Relaxed structures: amorphous SiO2/HfO2 with an oxide layer of 50% Al and 50% Sr

Each slab has the added oxide between SiO2 below and HfO2 above. Learned potentials melted, quenched and relaxed it. DFT then relaxed only its middle, for up to 12 steps.

A slab (Al4Hf24O106Si24Sr4), relaxed in r2SCAN:
162
Lattice="10.5 0 0 0 10.5 0 0 0 29" pbc="T T F"
O 4.412 6.795 5.409
O 7.144 5.593 5.51
O 6.762 8.245 5.548
O 9.366 8.758 5.557
O 7.743 0.365 5.743
O 1.712 7.989 5.739
O 1.966 5.513 5.945
Si 6.051 6.814 5.924
O 9.973 4.476 5.991
Si 2.872 6.86 6.129
Si 7.913 9.271 6.137
O 7.751 3.126 6.288
Si 8.308 4.665 6.314
O 5.55 1.588 6.418
Si 0.274 8.526 6.377
Si 7.18 1.645 6.618
Si 0.908 4.649 6.851
O 0.64 10.018 6.868
O 3.124 0.401 6.969
O 1.903 3.441 7.374
Si 4.538 0.977 7.536
O 5.881 6.712 7.536
O 10.245 7.582 7.576
O 8.402 5.485 7.711
O 3.268 7.054 7.707
Si 1.796 0.036 7.839
O 7.734 9.245 7.786
O 4.245 4.676 7.911
O 7.498 1.3 8.196
O 0.429 5.288 8.283
Si 4.544 6.226 8.294
Si 3.195 3.532 8.386
Si 9.655 6.299 8.361
O 5.365 10.351 8.387
O 4.045 2.17 8.494
O 1.057 1.199 8.734
Si 6.973 10.341 8.745
O 2.264 9.379 8.885
O 2.642 3.989 9.8
O 9.217 6.632 9.848
O 4.879 6.383 9.867
Si 0.374 1.177 10.216
O 7.12 10.067 10.312
O 9.363 0.688 10.434
Si 2.558 9.737 10.48
O 0.378 2.716 10.695
O 3.754 0.261 10.834
Si 1.681 3.648 11.031
O 1.281 0.131 11.097
Si 8.673 7.202 11.242
Si 5.596 6.294 11.314
O 7.052 7.086 11.305
O 2.676 8.381 11.322
Si 8.413 10.185 11.293
O 9.131 8.736 11.379
O 1.08 5.066 11.473
Al 3.375 1.325 12.145
O 2.56 2.813 12.055
O 5.888 4.909 12.056
O 9.512 6.412 12.411
O 4.46 6.854 12.393
O 8.128 0.104 12.792
Si 0.524 5.793 12.791
Si 3.074 7.708 12.755
Sr 8.247 3.832 13.223
O 1.638 6.93 13.172
O 6.657 2.032 13.364
O 3.773 1.081 13.748
Al 5.306 5.274 13.794
O 0.236 4.78 13.971
O 3.392 8.593 14.023
Si 7.49 0.759 14.21
O 4.639 3.74 14.292
Al 5.112 2.034 14.394
O 6.945 5.318 14.473
O 8.764 1.715 14.792
O 4.141 6.037 14.945
Sr 10.07 8.526 15.061
O 7.991 9.808 15.147
O 6.124 0.729 15.177
Sr 2.195 1.189 15.836
O 2.002 3.629 15.875
O 9.578 6.426 15.88
Hf 3.225 7.696 15.903
O 9.083 3.889 16.104
Hf 0.449 4.898 16.112
O 4.536 2.227 16.2
Hf 3.92 4.298 16.195
O 6.894 7.631 16.175
O 1.588 8.802 16.163
Si 8.973 2.272 16.331
Hf 7.63 5.802 16.294
Si 7.381 9.123 16.528
Al 5.865 1.182 16.903
O 2.436 5.976 16.907
O 10.319 1.721 17.015
O 5.679 5.101 17.007
O 7.607 1.906 17.169
O 6.21 9.917 17.345
O 4.06 8.565 17.388
O 8.65 9.005 17.537
O 2.305 1.64 18.131
O 0.342 5.077 18.107
O 7.775 5.459 18.311
O 5.523 1.705 18.553
O 3.953 4.024 18.653
Sr 1.863 8.947 18.682
Hf 2.374 5.409 19.003
Hf 5.705 5.361 19.027
Hf 0.343 1.863 19.114
Hf 5.165 8.873 19.099
O 4.1 6.647 19.158
O 9.15 0.543 19.345
Hf 7.523 1.885 19.303
O 9.149 3.171 19.316
Hf 3.733 1.838 19.429
Hf 9.413 5.332 19.458
O 3.903 10.326 19.545
O 9.323 7.283 19.601
Hf 8.563 9.075 19.574
O 6.54 7.405 19.71
O 1.502 3.548 19.826
O 1.454 6.913 19.829
O 6.777 10.299 19.825
O 1.168 0.252 19.895
O 6.558 3.647 19.871
O 5.165 1.858 21.428
O 10.419 1.857 21.404
O 5.165 5.357 21.427
O 10.418 5.355 21.404
O 5.164 8.857 21.428
O 10.418 8.856 21.404
O 2.447 1.85 21.613
O 7.692 1.859 21.611
O 2.446 5.352 21.61
O 7.691 5.356 21.612
O 2.447 8.852 21.613
O 7.69 8.857 21.614
Hf 1.333 0.101 21.892
Hf 6.577 0.108 21.909
Hf 1.333 3.601 21.889
Hf 6.577 3.607 21.91
Hf 1.332 7.102 21.889
Hf 6.577 7.106 21.909
Hf 3.913 1.85 23.011
Hf 9.169 1.856 22.992
Hf 3.912 5.351 23.009
Hf 9.169 5.355 22.991
Hf 3.913 8.851 23.011
Hf 9.168 8.855 22.991
O 2.764 0.101 23.432
O 5.208 0.105 23.384
O 8.021 0.109 23.427
O 10.46 0.106 23.359
O 2.765 3.601 23.427
O 5.208 3.605 23.385
O 8.023 3.608 23.428
O 10.463 3.603 23.36
O 2.764 7.1 23.427
O 5.208 7.102 23.384
O 8.023 7.106 23.426
O 10.462 7.106 23.358

A slab (Al4Hf24O106Si24Sr4), relaxed in r2SCAN:
162
Lattice="10.5 0 0 0 10.5 0 0 0 29" pbc="T T F"
O 4.008 6.889 5.457
O 0.987 2.714 5.595
O 1.86 5.415 5.583
O 1.375 8.033 5.641
O 0.278 0.039 5.787
O 5.607 4.732 5.827
O 6.736 7.254 5.841
O 9.162 8.438 5.995
Si 2.464 6.873 6.053
O 5.872 1.86 6.178
Si 0.933 4.253 6.216
Si 5.41 6.345 6.151
O 9.908 4.815 6.322
Si 0.179 8.973 6.294
Si 1.073 1.298 6.446
O 6.916 9.828 6.44
Si 6.163 3.413 6.644
Si 7.649 8.38 6.632
O 2.594 0.757 6.667
O 7.766 3.491 6.663
Si 6.219 0.589 7.175
Si 8.824 4.387 7.462
O 1.383 4.031 7.746
O 5.21 6.527 7.749
O 2.664 7.051 7.673
O 4.829 0.07 7.871
O 0.377 8.959 7.892
O 0.527 1.597 7.976
Si 3.307 0.58 8.122
O 5.564 3.476 8.145
O 8.032 5.595 8.142
O 7.77 8.082 8.243
O 7.292 1.156 8.287
Si 3.836 6.4 8.6
O 3.392 2.081 8.745
Si 0.557 3.048 8.725
O 9.531 3.603 8.703
O 3.46 4.846 8.723
Si 4.21 3.451 9.008
O 2.446 10.055 9.085
Si 7.98 6.826 9.205
Si 1.07 9.245 9.305
Si 7.569 0.775 9.81
O 9.411 6.761 9.934
O 4.165 7.072 10.062
O 1.311 7.812 10.068
O 0.973 2.881 10.279
O 6.797 6.943 10.313
O 8.179 9.829 10.285
O 0.284 10.14 10.379
O 8.818 1.592 10.508
O 4.611 3.46 10.547
O 6.222 1.098 10.624
O 1.041 5.296 10.803
Si 0.279 6.715 10.768
Si 5.466 7.57 11.003
O 5.129 9.218 11.022
Si 9.428 0.109 11.107
Si 5.262 0.239 11.645
O 3.882 1.119 11.633
Si 1.172 3.86 11.601
Si 4.069 2.772 11.923
O 2.596 3.416 12.216
O 0.022 7.177 12.265
Sr 2.802 8.31 12.252
O 5.302 7.15 12.538
O 9.42 0.179 12.655
Sr 7.561 2.325 12.699
O 0.111 3.758 12.837
O 5.115 3.144 13.038
O 5.915 0.355 13.066
O 2.233 6.139 13.402
Si 0.81 6.787 13.716
O 1.041 8.354 14.133
Al 5.517 7.871 14.249
O 3.926 8.717 14.268
Si 10.168 4.195 14.426
O 10.192 5.838 14.425
O 6.954 8.845 14.427
O 8.658 3.622 14.537
Sr 4.193 4.709 14.775
Sr 9.371 9.569 14.766
Al 6.347 10.474 14.752
O 7.712 1.109 14.868
Al 7.603 2.681 15.633
O 5.399 6.736 15.566
O 0.582 3.671 15.654
Hf 2.52 8.628 15.72
O 6.014 3.4 15.775
O 5.392 0.034 16.142
O 1.257 10.075 16.197
O 1.529 7.018 16.264
O 7.88 2.621 17.323
O 3.808 8.372 17.316
O 4.343 5.063 17.483
O 9.569 5.272 17.515
O 9.473 8.736 17.48
O 6.898 5.39 17.601
Hf 5.589 6.95 17.587
Hf 0.416 3.662 17.729
O 10.267 1.68 17.792
Hf 5.954 3.584 17.79
Hf 0.227 6.953 17.766
O 6.451 8.761 17.811
Al 5.795 10.499 17.838
O 5.059 1.726 17.956
Hf 0.461 10.271 18.025
O 2.282 3.127 18.388
O 1.39 5.452 18.542
O 1.334 8.405 18.718
O 7.298 0.27 18.837
O 2.191 0.231 18.913
Hf 8.546 1.861 19.085
Hf 3.222 5.063 19.108
Hf 8.253 5.325 19.15
Hf 8.116 8.772 19.095
Hf 3.516 1.727 19.154
Hf 3.208 8.821 19.153
O 7.101 7.02 19.398
O 7.223 3.517 19.471
O 4.207 6.937 19.471
O 4.618 10.321 19.504
O 9.842 3.562 19.554
O 9.638 7.002 19.587
O 9.669 10.429 19.641
O 4.493 3.543 19.666
O 8.562 5.239 21.25
O 8.558 8.747 21.25
O 3.308 1.734 21.264
O 8.558 1.737 21.253
O 3.308 5.233 21.264
O 3.304 8.74 21.265
O 0.59 1.738 21.456
O 5.836 1.735 21.458
O 0.59 5.235 21.452
O 5.836 5.238 21.45
O 0.587 8.739 21.457
O 5.833 8.738 21.451
Hf 4.722 3.486 21.744
Hf 9.975 3.486 21.735
Hf 4.721 6.987 21.745
Hf 9.977 6.987 21.733
Hf 4.719 10.486 21.747
Hf 9.973 10.489 21.738
Hf 2.059 1.734 22.85
Hf 7.313 1.736 22.84
Hf 2.058 5.232 22.848
Hf 7.312 5.238 22.835
Hf 7.311 8.738 22.836
Hf 2.057 8.736 22.851
O 3.356 3.482 23.22
O 8.606 3.488 23.206
O 3.356 6.985 23.22
O 8.609 6.99 23.203
O 3.355 10.485 23.226
O 8.607 10.489 23.213
O 0.911 3.487 23.271
O 6.166 3.49 23.266
O 0.914 6.984 23.266
O 6.167 6.989 23.264
O 0.912 10.488 23.271
O 6.165 10.485 23.269

A slab (Al4Hf24O106Si24Sr4), relaxed in r2SCAN:
162
Lattice="10.5 0 0 0 10.5 0 0 0 29" pbc="T T F"
O 7.545 0.778 5.221
O 10.329 0.141 5.338
O 1.851 8.677 5.449
O 4.796 1.503 5.565
O 2.276 0.732 5.715
O 6.737 3.185 5.733
O 2.401 5.958 5.667
Si 8.825 0.057 5.95
O 8.548 8.969 5.945
Si 6.364 1.635 5.979
O 4.416 7.71 5.951
Si 1.202 10.078 6.043
O 6.147 5.694 6.145
Si 2.773 7.508 6.103
O 2.776 3.269 6.225
Si 3.366 1.736 6.332
Si 2.027 4.667 6.635
O 0.393 4.509 6.681
Si 6.69 4.343 6.846
O 9.346 6.672 6.886
Si 5.548 6.995 6.907
Si 8.456 7.984 7.211
O 8.212 4.478 7.389
O 6.854 7.806 7.419
O 8.913 0.657 7.482
Si 9.656 5.201 7.497
O 6.475 1.238 7.561
O 0.888 9.844 7.633
O 2.497 7.604 7.702
O 3.584 1.217 7.848
O 5.593 3.934 7.988
O 2.55 5.073 8.123
O 4.798 6.534 8.267
Si 7.773 1.135 8.544
O 9.142 8.653 8.515
Si 3.217 6.475 8.613
Si 0.05 9.358 8.935
O 10.115 5.268 9.044
O 8.325 2.525 9.109
Si 3.679 0.998 9.447
Si 5.312 3.419 9.536
O 7.459 0.112 9.751
O 5.078 1.805 9.785
O 1.146 8.705 9.937
O 3.527 9.923 9.888
O 9.979 0.053 10.003
O 3.951 4.116 10.055
O 3.105 7.106 10.136
O 2.544 1.855 10.245
O 6.568 3.786 10.524
Si 2.651 8.671 10.537
Si 8.038 3.119 10.574
Si 10.464 4.958 10.57
O 1.395 4.206 10.733
Si 8.621 0.182 10.911
Si 2.771 3.319 10.932
O 9.169 4.106 11.051
O 0.047 6.428 11.235
O 8.146 1.763 11.534
O 2.815 8.698 12.165
O 8.505 9.76 12.167
O 3.235 3.409 12.44
Sr 2.43 5.741 12.804
Si 10.031 6.443 12.818
O 8.572 7.042 12.983
O 10.421 4.921 13.143
Al 8.139 1.936 13.445
O 9.836 1.788 13.497
Al 8.413 8.683 13.539
O 0.637 7.354 13.577
O 6.602 1.102 13.761
Si 3.282 8.802 13.767
O 4.421 9.987 13.904
O 3.926 7.343 14.161
O 8.133 3.521 14.264
O 6.82 8.921 14.285
Si 5.94 10.291 14.433
Hf 10.391 3.397 14.527
Sr 4.326 3.092 14.655
O 1.879 4.316 14.806
O 2.094 9.13 14.833
Al 0.471 8.33 15.037
O 9.354 9.032 14.985
O 5.767 5.243 15.3
Al 4.707 6.607 15.647
O 0.44 2.064 15.897
Hf 7.609 4.602 15.896
O 3.135 1.65 16.005
O 9.858 4.747 16.034
O 8.084 6.753 16.081
O 5.973 10.458 16.055
O 0.494 7.201 16.396
Hf 1.569 5.347 16.474
Hf 7.275 8.564 16.501
O 6.797 2.848 16.568
O 3.394 6.021 16.642
O 5.411 7.87 16.672
Si 1.77 1.991 16.757
Sr 3.441 9.749 17.1
O 1.817 3.495 17.546
Hf 6.625 1.266 17.683
Hf 9.393 6.484 17.7
O 1.572 0.721 17.821
O 7.954 10.176 17.768
O 8.197 4.828 17.971
O 4.757 0.989 18.26
O 0.808 5.699 18.409
O 7.688 7.702 18.365
O 2.684 8.039 19.047
Sr 4.773 6.682 19.344
O 10.005 7.736 19.277
O 6.771 2.292 19.419
O 10.437 2.399 19.479
Hf 1.199 3.958 19.529
Hf 8.287 9.206 19.605
Hf 1.119 0.855 19.721
Hf 8.01 3.871 19.733
O 2.682 2.531 19.865
Hf 1.321 7.132 19.935
Hf 4.392 1.619 20.055
O 6.528 5.005 20.224
O 2.652 5.387 20.205
O 6.585 10.032 20.202
O 9.995 10.239 20.187
O 3.047 0.095 20.257
O 9.882 4.836 20.259
O 1.196 3.523 21.836
O 4.698 3.523 21.834
O 8.2 3.525 21.832
O 1.19 8.774 21.829
O 4.699 8.773 21.829
O 8.209 8.775 21.829
O 1.197 0.802 22.023
O 4.698 0.798 22.024
O 8.2 0.801 22.02
O 1.195 6.049 22.025
O 4.696 6.048 22.026
O 8.197 6.051 22.021
Hf 2.944 4.934 22.319
Hf 6.447 4.935 22.316
Hf 9.945 4.932 22.316
Hf 2.945 10.187 22.312
Hf 6.45 10.186 22.31
Hf 9.948 10.182 22.314
Hf 1.197 2.268 23.418
Hf 4.698 2.27 23.415
Hf 8.2 2.268 23.414
Hf 1.194 7.521 23.413
Hf 4.697 7.52 23.412
Hf 8.199 7.52 23.412
O 2.947 1.121 23.839
O 6.449 1.121 23.838
O 9.947 1.117 23.841
O 2.947 3.563 23.791
O 6.449 3.562 23.787
O 9.943 3.56 23.79
O 2.946 6.374 23.841
O 6.447 6.373 23.839
O 9.944 6.369 23.841
O 2.943 8.814 23.78
O 6.45 8.813 23.78
O 9.948 8.812 23.791

A slab (Al4Hf24O106Si24Sr4), relaxed in r2SCAN:
162
Lattice="10.5 0 0 0 10.5 0 0 0 29" pbc="T T F"
O 3.939 5.173 5.42
O 6.318 6.711 5.397
O 8.316 8.392 5.576
O 9.181 1.003 5.718
O 1.421 1.264 5.651
O 1.202 4.577 5.716
O 3.978 0.631 5.852
O 8.992 4.563 5.914
O 10.44 6.802 5.924
O 5.67 9.144 5.884
O 0.269 9.429 5.852
O 6.534 1.057 6.076
Si 5.37 5.598 6.089
Si 0.126 0.5 6.235
O 6.305 4.277 6.246
Si 6.825 8.054 6.159
Si 2.709 4.539 6.308
Si 9.786 8.22 6.282
Si 10.389 5.257 6.396
Si 5.329 0.082 6.527
Si 2.78 1.459 6.52
O 3.137 3.019 6.605
Si 7.97 1.132 6.799
Si 7.769 4.099 6.904
O 8.038 2.604 7.434
O 4.993 6.322 7.49
O 2.613 5.385 7.692
O 0.086 0.824 7.847
O 7.034 8.044 7.788
O 9.595 8.329 7.898
O 8.042 10.459 7.911
O 2.591 0.856 8.021
O 10.423 5.112 8.031
O 5.168 0.045 8.15
O 7.86 4.992 8.254
Si 3.793 6.082 8.533
Si 8.206 8.943 8.476
Si 1.27 0.757 8.948
O 3.088 7.47 8.986
Si 9.235 4.966 9.123
O 1.585 9.729 9.478
Si 4.778 0.282 9.726
O 4.337 5.186 9.746
O 9.55 3.635 9.947
Si 2.726 8.677 9.97
O 8.347 8.984 10.068
O 0.782 1.69 10.17
O 9.044 6.134 10.219
O 3.663 1.332 10.293
O 4.217 9.341 10.273
O 6.169 0.614 10.495
O 8.649 1.326 10.56
Si 9.919 2.332 10.804
O 6.469 6.06 11.017
Si 5.02 5.234 11.226
O 2.151 8.157 11.38
Si 7.393 0.929 11.475
Si 8.03 6.116 11.495
Si 8.819 8.986 11.629
O 5.39 3.71 11.668
Si 3.118 1.48 11.884
O 10.344 9.325 11.997
O 2.167 0.177 12.204
O 8.274 7.575 12.19
O 2.6 2.882 12.341
O 4.158 6.035 12.271
O 7.793 10.087 12.311
O 9.882 2.598 12.388
Si 1.451 9.226 12.403
O 8.354 4.953 12.526
Sr 5.554 8.046 12.519
O 7.072 2.14 12.628
O 4.595 1.252 12.682
Si 5.4 2.662 12.9
Al 8.519 3.341 13.166
O 1.717 8.645 13.857
Sr 2.755 4.753 13.97
O 6.637 6.491 14.123
O 4.95 3.241 14.318
O 5.089 8.809 14.669
O 8.244 3.776 14.794
Al 8.065 5.603 14.764
O 9.576 6.466 14.973
O 3.171 0.027 15.315
O 3.822 6.64 15.301
Hf 3.003 8.465 15.43
Hf 4.004 1.765 15.648
O 2.153 2.62 15.733
O 5.907 1.029 15.77
Hf 5.717 7.062 15.812
Al 5.606 9.847 16.014
O 1.348 5.147 16.279
Sr 0.995 0.371 16.375
O 7.295 5.815 16.379
O 7.044 8.907 16.432
Hf 0.11 6.606 16.594
O 1.381 8.262 16.56
Sr 7.628 2.846 17.015
Al 2.05 3.752 17.086
O 4.484 8.84 17.131
O 3.685 4.238 17.492
O 9.251 0.887 17.574
O 3.846 1.424 17.573
O 9.335 5.156 17.659
O 9.393 8.136 17.812
O 5.46 6.508 17.887
Hf 7.918 9.705 18.089
Hf 7.556 6.177 18.344
O 0.965 3.102 18.421
O 6.544 0.621 18.546
O 6.66 4.436 18.797
O 0.896 6.535 18.889
O 1.03 10.189 18.856
Hf 4.687 4.769 19.066
Hf 4.872 8.132 19.106
O 6.88 8.194 19.07
Hf 4.762 1.134 19.249
Hf 10.287 1.301 19.272
Hf 10.379 4.771 19.307
Hf 0.191 8.4 19.315
O 4.08 2.958 19.843
O 9.24 2.993 19.775
O 3.864 6.517 19.808
O 3.97 9.888 19.768
O 9.149 9.969 19.799
O 8.957 6.306 19.865
O 5.094 1.208 21.434
O 10.343 1.207 21.432
O 5.094 4.713 21.434
O 10.344 4.717 21.43
O 5.094 8.214 21.434
O 10.345 8.215 21.431
O 2.566 1.218 21.628
O 7.816 1.218 21.628
O 2.567 4.717 21.628
O 7.815 4.717 21.626
O 2.566 8.216 21.627
O 7.818 8.216 21.627
Hf 3.681 2.967 21.92
Hf 8.929 2.969 21.917
Hf 3.681 6.468 21.917
Hf 8.932 6.467 21.915
Hf 3.682 9.967 21.917
Hf 8.932 9.967 21.915
Hf 1.096 1.214 23.016
Hf 6.346 1.214 23.018
Hf 1.095 4.716 23.016
Hf 6.346 4.716 23.018
Hf 1.096 8.215 23.016
Hf 6.348 8.215 23.017
O 2.244 2.966 23.444
O 5.053 2.966 23.392
O 7.494 2.968 23.444
O 10.303 2.968 23.386
O 2.244 6.466 23.442
O 5.053 6.47 23.39
O 7.495 6.465 23.442
O 10.302 6.468 23.388
O 2.243 9.966 23.441
O 5.054 9.967 23.39
O 7.494 9.966 23.44
O 10.303 9.967 23.388

A slab (Al4Hf24O106Si24Sr4), relaxed in r2SCAN:
162
Lattice="10.5 0 0 0 10.5 0 0 0 29" pbc="T T F"
O 1.486 5.811 5.226
O 1.448 0.438 5.52
O 2.027 2.975 5.482
O 0.643 8.482 5.583
O 9.312 0.175 5.901
O 3.98 1.221 5.897
Si 1.259 4.335 5.939
O 10.128 4.132 5.979
O 6.756 0.891 6.063
Si 1.515 7.2 6.135
O 5.111 9.277 6.144
Si 0.287 9.986 6.142
Si 2.407 1.551 6.216
O 3.102 7.544 6.349
Si 5.26 0.381 6.468
Si 8.188 0.898 6.875
Si 4.492 8.036 7.027
O 8.543 2.497 7.202
Si 9.067 4.085 7.234
O 7.865 5.227 7.156
O 5.612 6.841 7.223
O 1.867 4.511 7.443
O 0.76 6.857 7.541
O 2.063 1.444 7.846
O 0.387 9.993 7.765
Si 6.961 6.324 8.021
O 5.217 0.581 8.069
O 8.077 10.421 8.22
Si 0.943 5.465 8.363
O 10.018 4.666 8.485
O 7.754 7.709 8.454
O 4.125 8.691 8.484
Si 0.948 0.635 8.766
O 10.361 1.76 9.211
Si 7.736 9.171 9.207
Si 4.861 9.972 9.177
O 6.794 5.562 9.437
O 6.22 9.319 9.803
O 1.338 5.739 9.892
O 8.494 3.611 10.137
O 1.38 10.329 10.114
O 4.017 0.034 10.415
Si 8.027 5.129 10.433
O 9.236 6.202 10.443
Si 9.686 2.521 10.491
O 8.611 9.272 10.565
Si 0.264 6.356 10.979
O 0.598 7.918 10.991
O 0.393 3.21 11.307
O 8.874 1.476 11.366
Si 1.097 9.381 11.407
O 6 1.307 11.472
Si 4.595 0.678 11.794
O 7.344 5.277 11.874
O 5.024 4.051 12.077
Si 8.855 9.669 12.143
O 2.372 9.146 12.349
O 10.435 10.048 12.343
Al 7.448 1.605 12.351
O 3.583 1.797 12.38
O 0.388 5.573 12.386
Sr 6.077 7.768 12.624
Si 0.819 4.006 12.673
O 2.444 4.101 12.729
Si 3.832 3.324 12.906
Si 6.406 4.403 12.894
O 8.63 8.198 12.901
O 7.781 0.004 13.016
O 4.668 9.97 12.957
O 7.181 3.049 13.315
Si 3.244 9.384 13.703
O 6.072 5.6 13.902
O 0.218 3.351 13.993
O 4.311 3.343 14.458
O 3.668 8.05 14.496
Si 8.601 8.145 14.555
O 2.688 0.007 14.663
O 7.02 7.886 14.897
O 9.688 7.047 15.081
Sr 0.618 1.064 15.171
O 9.319 9.421 15.336
Al 6.263 6.313 15.502
Sr 4.532 1.126 15.737
O 2.022 5.8 15.786
Sr 10.041 4.791 15.858
Hf 3.28 4.333 15.989
O 2.461 2.434 16.094
O 4.598 6.014 16.062
Al 3.104 7.232 16.059
O 7.607 5.553 16.251
Al 10.287 8.215 16.297
O 1.5 8.399 16.526
O 0.853 3.73 17.702
O 3.667 7.901 17.683
O 9.317 7.907 17.742
O 6.27 0.546 17.78
O 1.009 0.551 17.764
O 3.571 0.523 17.895
O 3.628 3.839 17.868
O 6.546 7.51 17.935
O 8.763 0.554 17.971
O 6.258 3.852 17.986
O 8.782 3.9 18.016
Hf 2.169 2.296 18.189
Hf 7.418 5.543 18.226
Hf 2.32 9.415 18.186
Hf 7.487 9.305 18.314
Hf 7.465 2.225 18.448
O 0.733 5.852 19.332
Hf 10.16 0.519 19.432
Hf 10.28 4.056 19.399
Hf 4.827 7.433 19.395
Hf 4.887 0.52 19.492
Hf 4.788 4.068 19.504
O 0.791 9.154 19.476
Hf 10.166 7.423 19.559
O 0.771 2.229 19.737
O 6.002 5.743 19.653
O 6.004 9.282 19.665
O 6.032 2.185 19.831
O 8.724 5.851 19.84
O 3.481 2.251 19.897
O 3.595 5.801 19.934
O 3.483 9.272 19.902
O 8.708 9.274 19.921
O 8.757 2.203 19.966
O 4.646 0.51 21.588
O 9.892 0.52 21.576
O 4.649 4.013 21.586
O 9.894 4.017 21.58
O 4.65 7.505 21.591
O 9.897 7.514 21.581
O 2.119 0.505 21.772
O 7.365 0.52 21.78
O 2.119 4.005 21.774
O 7.367 4.022 21.785
O 2.123 7.504 21.779
O 7.368 7.517 21.783
Hf 3.235 2.257 22.066
Hf 8.481 2.269 22.065
Hf 3.237 5.753 22.069
Hf 8.483 5.769 22.069
Hf 3.235 9.256 22.071
Hf 8.48 9.269 22.063
Hf 0.645 0.508 23.16
Hf 5.897 0.515 23.174
Hf 0.647 4.005 23.164
Hf 5.896 4.015 23.176
Hf 0.648 7.506 23.165
Hf 5.898 7.513 23.178
O 4.603 2.265 23.543
O 9.853 2.265 23.536
O 9.851 5.763 23.542
O 4.599 9.262 23.549
O 9.85 9.269 23.534
O 1.795 2.254 23.587
O 7.045 2.266 23.596
O 1.792 5.752 23.588
O 4.599 5.757 23.551
O 7.045 5.769 23.602
O 1.79 9.255 23.588
O 7.042 9.266 23.593

A slab (Al4Hf24O106Si24Sr4), relaxed in r2SCAN:
162
Lattice="10.5 0 0 0 10.5 0 0 0 29" pbc="T T F"
O 3.78 10.468 5.349
O 1.109 0.936 5.427
O 9.047 0.356 5.638
O 6.567 9.819 5.607
O 8.426 7.992 5.766
Si 2.573 0.771 6.108
Si 8.095 9.594 6.14
Si 10.237 1.318 6.262
O 10.096 2.97 6.273
O 6.473 6.124 6.264
Si 5.128 10.182 6.273
O 3.135 2.263 6.447
O 8.878 5.301 6.511
Si 7.968 6.648 6.622
O 5.051 3.951 6.792
O 5.435 1.147 6.955
Si 4.541 2.48 7.243
Si 9.962 4.317 7.235
O 4.681 8.892 7.158
Si 5.628 5.337 7.415
O 0.673 5.413 7.514
O 2.347 10.496 7.544
O 10.433 0.871 7.817
O 8.275 9.634 7.752
O 2.32 7.533 7.933
O 4.578 6.407 8.023
O 7.896 7.128 8.191
Si 3.906 7.888 8.172
Si 0.96 6.769 8.408
O 10.276 7.886 8.396
Si 1.273 0.52 8.648
O 6.603 4.826 8.614
O 9.624 3.639 8.682
Si 8.754 8.41 8.704
O 4.354 2.448 8.849
O 1.797 1.944 9.241
O 3.721 8.248 9.744
Si 3.146 2.573 9.883
O 1.096 10.047 9.906
O 1.531 6.495 9.961
Si 9.288 3.714 10.232
Si 6.721 4.888 10.239
O 8.549 8.662 10.281
O 2.73 4.041 10.471
O 8.306 4.957 10.564
O 8.565 2.354 10.745
Si 2.703 7.378 10.723
O 6.097 6.241 10.807
O 6.231 3.508 10.998
O 3.674 1.67 11.11
O 0.067 4.178 11.066
Si 1.109 9.725 11.496
O 5.584 8.747 11.568
Si 7.212 2.363 11.707
Si 1.577 4.175 11.654
O 3.772 6.682 11.732
O 1.895 8.343 11.735
O 6.508 0.898 11.767
Si 5.364 7.16 11.92
Si 8.911 8.577 11.916
O 10.136 9.669 12.057
O 1.551 2.681 12.312
O 2.039 0.193 12.415
Si 2.744 1.646 12.415
O 9.211 7.168 12.53
Si 6.274 9.934 12.493
O 1.658 5.254 12.8
O 7.746 9.311 12.813
O 7.73 2.9 13.147
Sr 9.539 5.029 13.393
O 5.663 6.788 13.445
O 3.657 1.889 13.685
O 5.44 9.987 13.854
Sr 3.545 5.732 14.242
Sr 3.095 9.724 14.448
O 0.625 0.076 14.865
Al 7.438 2.73 14.896
O 0.481 3.1 14.917
O 5.724 2.669 15.129
Al 10.219 1.582 15.243
Si 4.177 2.317 15.185
Sr 6.24 8.239 15.292
O 8.465 1.361 15.474
O 8.159 4.217 15.557
O 3.306 3.646 15.668
O 3.699 7.718 15.674
O 3.738 0.976 15.971
Al 1.379 3.67 16.306
Al 0.641 10.121 16.5
O 10.485 1.187 17.066
O 1.925 5.276 17.097
O 2.102 9.597 17.289
O 7.236 6.37 17.389
O 7.426 9.409 17.427
O 10.456 3.708 17.462
Hf 8.514 4.507 17.481
O 10.012 9.22 17.496
O 2.164 2.502 17.578
O 9.772 6.197 17.595
Hf 3.461 7.793 17.64
O 4.646 9.487 17.633
Hf 8.514 0.687 17.715
O 4.486 5.968 17.681
O 7.785 2.533 17.76
O 4.76 2.506 17.853
Hf 3.443 0.79 17.98
Hf 3.49 4.169 18.016
Hf 8.563 7.767 18.107
O 1.813 7.554 18.881
Hf 0.624 2.456 19.041
Hf 0.711 5.676 18.962
O 7.159 4.445 19.109
Hf 5.958 6.085 19.128
Hf 6.231 2.595 19.2
Hf 0.809 9.352 19.21
Hf 5.983 9.506 19.174
O 1.855 0.648 19.309
O 7.118 0.699 19.257
O 1.994 4.161 19.436
O 9.779 0.746 19.471
O 4.589 7.779 19.534
O 7.146 7.795 19.527
O 4.624 0.656 19.638
O 9.845 4.225 19.659
O 4.723 4.303 19.651
O 9.87 7.842 19.657
O 0.527 2.493 21.252
O 5.78 2.493 21.258
O 0.531 5.989 21.251
O 5.78 5.994 21.259
O 0.529 9.49 21.252
O 5.783 9.49 21.257
O 8.501 2.494 21.446
O 8.503 5.997 21.445
O 8.504 9.494 21.446
O 3.255 2.495 21.454
O 3.253 5.996 21.453
O 3.252 9.497 21.454
Hf 4.369 0.746 21.746
Hf 9.618 0.746 21.734
Hf 4.369 4.247 21.743
Hf 9.617 4.245 21.732
Hf 4.367 7.747 21.745
Hf 9.619 7.745 21.733
Hf 1.781 2.494 22.839
Hf 7.035 2.492 22.84
Hf 1.781 5.992 22.839
Hf 7.036 5.995 22.84
Hf 1.78 9.494 22.84
Hf 7.037 9.491 22.84
O 0.488 0.744 23.207
O 5.742 0.744 23.215
O 0.488 4.245 23.207
O 5.741 4.247 23.215
O 0.487 7.745 23.207
O 5.741 7.749 23.215
O 2.928 0.745 23.269
O 8.184 0.743 23.262
O 2.929 4.245 23.267
O 8.182 4.245 23.259
O 2.927 7.745 23.268
O 8.184 7.743 23.263
